Relaxed structures from a DFT study of N on Ga's site in GaN (P63mc)

They can include metastable forms, forms that only their symmetry keeps from distorting, and reference structures, such as a clean host or a free molecule. Many lattices were held, and may come from another functional. Learned potentials proposed many of the starting structures, and made any amorphous part.

A supercell with the defect (35 Ga and 37 N atoms), relaxed in r2SCAN:
72
Lattice="-7.9599 2.7574 5.1846 7.9599 -2.7574 5.1846 4.7759 8.2721 5.1846" pbc="T T T"
N 0 1.83 1.948
Ga -1.595 0.914 2.604
Ga 1.588 0.938 2.638
N 6.384 -1.833 4.541
N -3.185 3.685 4.548
N 0 3.7 4.547
N -1.672 0.929 4.56
N 4.775 0.919 4.554
N 1.582 1.044 4.598
N 3.246 3.746 4.551
Ga 4.795 -0.923 5.212
Ga 6.383 1.806 5.191
Ga -3.289 1.867 5.182
Ga -0.04 1.863 5.202
Ga 3.199 1.882 5.203
Ga -1.591 4.603 5.196
Ga 1.614 4.597 5.192
Ga 4.857 4.657 5.189
Ga 3.284 7.379 5.181
N -3.202 1.837 7.123
N 6.372 1.842 7.142
N -4.787 4.594 7.132
N 1.592 4.599 7.15
N 4.777 4.601 7.132
N 7.964 4.605 7.133
N 3.192 7.352 7.123
N 4.777 -0.916 7.166
N -0.009 1.835 7.154
N 3.187 1.839 7.157
N -1.592 4.584 7.152
N -0.001 7.35 7.156
Ga 1.59 0.847 7.672
Ga -1.605 0.926 7.774
Ga 4.781 0.925 7.782
Ga 7.964 0.918 7.775
Ga -3.197 3.672 7.783
Ga 0.007 3.665 7.788
Ga 3.183 3.673 7.782
Ga 6.373 3.687 7.783
Ga 9.561 3.68 7.784
Ga -4.77 6.44 7.778
Ga -1.587 6.424 7.781
Ga 1.594 6.446 7.778
Ga 4.756 6.425 7.818
Ga 7.969 6.428 7.82
N 6.361 7.354 7.769
N 1.595 0.567 9.664
N 0.031 3.608 9.743
N 3.14 3.608 9.74
N 6.381 3.683 9.739
N 9.64 3.673 9.738
N -1.582 6.411 9.732
N 1.527 6.483 9.737
N -2.862 9.364 9.667
N -0.314 9.365 9.665
N 4.658 6.371 9.779
N 8.053 6.383 9.779
Ga 6.36 7.352 10.087
N -1.592 10.097 10.149
Ga 0.036 1.739 10.373
Ga 3.147 1.742 10.372
Ga 1.579 4.605 10.373
Ga 4.752 4.558 10.388
Ga 8.006 4.58 10.388
Ga -0.074 7.416 10.374
Ga 3.142 7.355 10.397
N 6.366 7.354 12.119
N 1.595 4.6 12.324
N 4.783 4.589 12.341
N 3.186 7.357 12.349
Ga 4.843 6.468 12.859
Ga 7.893 6.471 12.859

A supercell with the defect (77 Ga and 79 N atoms), relaxed in PBEsol:
156
Lattice="11.1438 -2.7574 5.1846 -1.592 -8.2721 10.3692 6.3679 -5.5148 -10.3692" pbc="T T T"
N 7.961 -6.414 -8.409
Ga 6.372 -7.337 -7.764
N 9.587 -7.356 -5.82
N 6.376 -7.349 -5.812
N 12.833 -7.337 -5.821
N 4.724 -4.623 -5.745
Ga 6.363 -9.191 -5.197
Ga 4.771 -6.444 -5.154
Ga 7.983 -6.449 -5.153
Ga 11.189 -6.433 -5.186
N 6.364 -3.676 -3.257
N 6.355 -9.207 -3.237
N 9.549 -9.196 -3.231
N 12.737 -9.19 -3.229
N 15.928 -9.171 -3.23
N 7.953 -6.458 -3.201
N 4.773 -6.447 -3.203
N 11.152 -6.441 -3.232
N 3.168 -3.66 -3.198
Ga 4.771 -10.167 -2.659
Ga 7.954 -10.111 -2.601
Ga 11.144 -10.108 -2.591
Ga 14.338 -10.097 -2.594
Ga 6.358 -7.377 -2.578
Ga 9.557 -7.358 -2.586
Ga 12.749 -7.351 -2.591
Ga 4.78 -4.588 -2.606
Ga 7.944 -4.598 -2.609
Ga 15.938 -7.342 -2.53
N 6.037 -12.678 -0.693
N 4.776 -10.49 -0.694
N 7.947 -10.113 -0.646
N 11.132 -10.11 -0.636
N 14.325 -10.117 -0.64
N 3.216 -7.441 -0.631
N 6.327 -7.438 -0.622
N 9.541 -7.361 -0.632
N 12.726 -7.354 -0.634
N 4.756 -4.596 -0.639
N 7.936 -4.62 -0.643
N 11.14 -4.602 -0.637
N 3.122 -1.769 -0.621
N 4.774 -11.952 -0.26
Ga 14.31 -11.953 -0.014
Ga 7.846 -11.919 0.021
Ga 11.096 -11.947 0
Ga 3.216 -9.3 0.018
Ga 6.334 -9.297 0.024
Ga 9.541 -9.196 0.008
Ga 12.735 -9.195 0.002
Ga 7.934 -6.466 -0.001
Ga 4.767 -6.448 0.002
Ga 11.135 -6.441 0.003
Ga 14.313 -6.434 0.034
Ga 3.167 -3.651 -0.001
Ga 6.354 -3.679 -0.006
Ga 9.536 -3.691 -0.019
Ga 1.514 -0.841 0.023
N 14.329 -11.964 1.944
N 1.604 -6.435 1.945
N 9.554 -3.669 1.941
N 9.561 -14.706 1.96
N 7.942 -11.954 1.958
N 11.137 -11.952 1.951
N 3.2 -9.204 1.955
N 6.356 -9.199 1.961
N 9.543 -9.196 1.961
N 12.741 -9.2 1.961
N 4.776 -6.43 1.954
N 7.957 -6.428 1.955
N 11.141 -6.437 1.958
N 3.186 -3.667 1.952
N 6.37 -3.673 1.951
N 4.778 -11.946 2.411
Ga 9.542 -12.866 2.591
Ga 12.733 -12.872 2.577
Ga 7.948 -10.116 2.609
Ga 11.142 -10.113 2.592
Ga 14.332 -10.132 2.599
Ga 3.192 -7.361 2.589
Ga 6.367 -7.354 2.59
Ga 9.547 -7.353 2.593
Ga 12.734 -7.359 2.601
Ga 1.597 -4.593 2.584
Ga 4.779 -4.59 2.59
Ga 7.967 -4.582 2.586
Ga 11.141 -4.594 2.581
Ga 3.185 -1.829 2.593
Ga 6.384 -1.836 2.591
Ga 6.354 -12.858 2.657
Ga 4.778 -10.125 2.656
N 14.659 -15.438 4.486
N 9.573 -12.868 4.544
N 12.75 -12.874 4.531
N 11.154 -10.116 4.545
N 3.185 -7.34 4.544
N 6.393 -7.318 4.546
N 9.56 -7.343 4.546
N 1.597 -4.589 4.54
N 4.801 -4.584 4.547
N 11.15 -4.591 4.536
N 8.024 -4.516 4.545
N 6.425 -12.9 4.624
N 1.595 -10.11 4.556
N 7.964 -10.11 4.559
N 4.782 -10.04 4.622
N 12.743 -7.372 4.553
Ga 4.779 -11.945 5.093
Ga 12.847 -14.679 5.2
Ga 7.98 -11.955 5.211
Ga 11.159 -11.956 5.184
Ga 3.18 -9.174 5.213
Ga 6.38 -9.162 5.208
Ga 9.558 -9.188 5.181
Ga 12.76 -9.224 5.182
Ga 1.59 -6.429 5.17
Ga 4.782 -6.427 5.185
Ga 7.984 -6.389 5.178
Ga 11.155 -6.434 5.186
Ga 3.197 -3.677 5.183
Ga 6.396 -3.661 5.188
Ga 9.635 -3.598 5.2
N 12.756 -14.714 7.139
N 11.157 -11.961 7.134
N 9.557 -9.189 7.134
N 1.573 -6.432 7.13
N 4.761 -6.433 7.143
N 7.956 -6.419 7.129
N 11.15 -6.421 7.135
N 7.969 -11.954 7.159
N 3.165 -9.181 7.163
N 6.371 -9.179 7.155
Ga -0.051 -7.324 7.71
Ga 9.56 -12.873 7.78
Ga 12.752 -12.876 7.789
Ga 1.573 -10.091 7.792
Ga 4.768 -10.117 7.758
Ga 7.956 -10.112 7.765
Ga 11.156 -10.117 7.754
Ga 3.16 -7.346 7.784
Ga 6.362 -7.343 7.776
Ga 9.552 -7.34 7.754
N 4.748 -10.107 9.725
N 7.937 -10.122 9.71
N 11.152 -10.115 9.701
N 3.085 -7.336 9.742
N 6.331 -7.349 9.731
N 9.541 -7.342 9.701
Ga 9.544 -9.195 10.278
Ga 11.142 -11.949 10.359
Ga 3.16 -9.18 10.375
Ga 6.349 -9.195 10.351
N 9.548 -9.193 12.195
N 11.132 -11.935 12.318
N 6.377 -9.194 12.311
Ga 8.003 -10.087 12.889

A supercell with the defect (77 Ga and 79 N atoms), relaxed in RPBE:
156
Lattice="11.1438 -2.7574 5.1846 -1.592 -8.2721 10.3692 6.3679 -5.5148 -10.3692" pbc="T T T"
N 7.962 -6.413 -8.411
Ga 6.373 -7.336 -7.765
N 9.588 -7.356 -5.82
N 6.376 -7.349 -5.813
N 12.834 -7.337 -5.82
N 4.723 -4.623 -5.745
Ga 6.363 -9.191 -5.197
Ga 7.984 -6.45 -5.153
Ga 4.771 -6.445 -5.154
Ga 11.19 -6.434 -5.187
N 6.365 -3.676 -3.261
N 6.354 -9.207 -3.236
N 9.549 -9.196 -3.231
N 12.737 -9.19 -3.228
N 15.927 -9.171 -3.232
N 7.953 -6.459 -3.2
N 4.773 -6.447 -3.202
N 11.152 -6.441 -3.233
N 3.168 -3.66 -3.198
Ga 4.77 -10.165 -2.657
Ga 7.954 -10.11 -2.601
Ga 11.144 -10.108 -2.591
Ga 14.338 -10.097 -2.594
Ga 6.358 -7.376 -2.577
Ga 9.558 -7.358 -2.586
Ga 12.749 -7.351 -2.591
Ga 4.781 -4.587 -2.608
Ga 7.944 -4.598 -2.611
Ga 15.937 -7.343 -2.532
N 6.048 -12.684 -0.688
N 4.776 -10.477 -0.688
N 7.947 -10.113 -0.646
N 11.132 -10.11 -0.636
N 14.325 -10.118 -0.639
N 3.216 -7.442 -0.63
N 6.326 -7.439 -0.621
N 9.54 -7.362 -0.631
N 12.725 -7.354 -0.635
N 4.755 -4.595 -0.64
N 7.935 -4.621 -0.644
N 11.14 -4.602 -0.636
N 3.121 -1.769 -0.62
N 4.773 -11.953 -0.226
Ga 14.309 -11.954 -0.014
Ga 7.844 -11.922 0.019
Ga 11.093 -11.947 -0.001
Ga 3.219 -9.3 0.016
Ga 6.33 -9.297 0.022
Ga 9.54 -9.197 0.008
Ga 12.735 -9.195 0.002
Ga 7.931 -6.467 -0.002
Ga 4.767 -6.446 0.001
Ga 11.134 -6.441 0.003
Ga 14.312 -6.433 0.034
Ga 6.353 -3.679 -0.007
Ga 9.534 -3.692 -0.019
Ga 3.167 -3.649 -0.002
Ga 1.516 -0.838 0.022
N 14.329 -11.963 1.946
N 1.605 -6.435 1.945
N 9.553 -3.669 1.942
N 9.562 -14.707 1.96
N 7.942 -11.955 1.957
N 11.136 -11.952 1.95
N 3.201 -9.203 1.954
N 6.355 -9.198 1.959
N 9.543 -9.196 1.961
N 12.741 -9.2 1.96
N 4.776 -6.429 1.954
N 7.957 -6.428 1.955
N 11.141 -6.437 1.958
N 3.186 -3.667 1.951
N 6.369 -3.673 1.95
N 4.779 -11.946 2.399
Ga 9.542 -12.866 2.591
Ga 12.732 -12.872 2.577
Ga 7.947 -10.117 2.608
Ga 11.141 -10.113 2.592
Ga 14.332 -10.131 2.599
Ga 3.192 -7.361 2.589
Ga 6.366 -7.354 2.589
Ga 9.547 -7.353 2.592
Ga 12.733 -7.359 2.601
Ga 1.596 -4.593 2.584
Ga 4.778 -4.59 2.59
Ga 7.966 -4.582 2.586
Ga 11.14 -4.595 2.581
Ga 3.185 -1.828 2.592
Ga 6.384 -1.837 2.592
Ga 6.355 -12.859 2.656
Ga 4.778 -10.123 2.654
N 14.648 -15.444 4.491
N 9.574 -12.868 4.544
N 12.751 -12.875 4.531
N 11.154 -10.116 4.546
N 3.185 -7.34 4.544
N 6.394 -7.317 4.545
N 9.56 -7.342 4.546
N 1.596 -4.588 4.54
N 4.801 -4.584 4.547
N 11.15 -4.591 4.535
N 8.025 -4.515 4.544
N 6.426 -12.901 4.624
N 1.595 -10.11 4.556
N 7.964 -10.11 4.558
N 4.782 -10.039 4.622
N 12.744 -7.373 4.553
Ga 4.78 -11.945 5.088
Ga 12.849 -14.682 5.198
Ga 7.982 -11.955 5.211
Ga 11.16 -11.956 5.183
Ga 3.178 -9.174 5.213
Ga 6.382 -9.161 5.207
Ga 9.559 -9.188 5.18
Ga 12.762 -9.225 5.181
Ga 1.59 -6.428 5.171
Ga 4.782 -6.428 5.185
Ga 7.985 -6.387 5.177
Ga 11.155 -6.434 5.185
Ga 3.198 -3.677 5.183
Ga 6.395 -3.661 5.189
Ga 9.634 -3.595 5.198
N 12.756 -14.714 7.137
N 11.158 -11.961 7.134
N 9.557 -9.189 7.134
N 1.573 -6.433 7.132
N 4.761 -6.434 7.143
N 7.955 -6.419 7.129
N 11.15 -6.42 7.135
N 7.97 -11.954 7.16
N 3.165 -9.181 7.164
N 6.372 -9.178 7.156
Ga -0.05 -7.325 7.713
Ga 9.561 -12.874 7.78
Ga 12.753 -12.877 7.788
Ga 1.573 -10.091 7.793
Ga 4.769 -10.118 7.756
Ga 7.957 -10.112 7.765
Ga 11.156 -10.117 7.753
Ga 3.161 -7.346 7.785
Ga 6.362 -7.342 7.776
Ga 9.552 -7.339 7.753
N 4.747 -10.107 9.723
N 7.936 -10.123 9.711
N 11.152 -10.116 9.701
N 3.084 -7.336 9.742
N 6.33 -7.349 9.732
N 9.541 -7.341 9.701
Ga 9.544 -9.195 10.276
Ga 11.141 -11.949 10.36
Ga 3.161 -9.18 10.374
Ga 6.349 -9.195 10.351
N 9.548 -9.192 12.196
N 11.132 -11.934 12.319
N 6.377 -9.195 12.312
Ga 8.002 -10.088 12.89
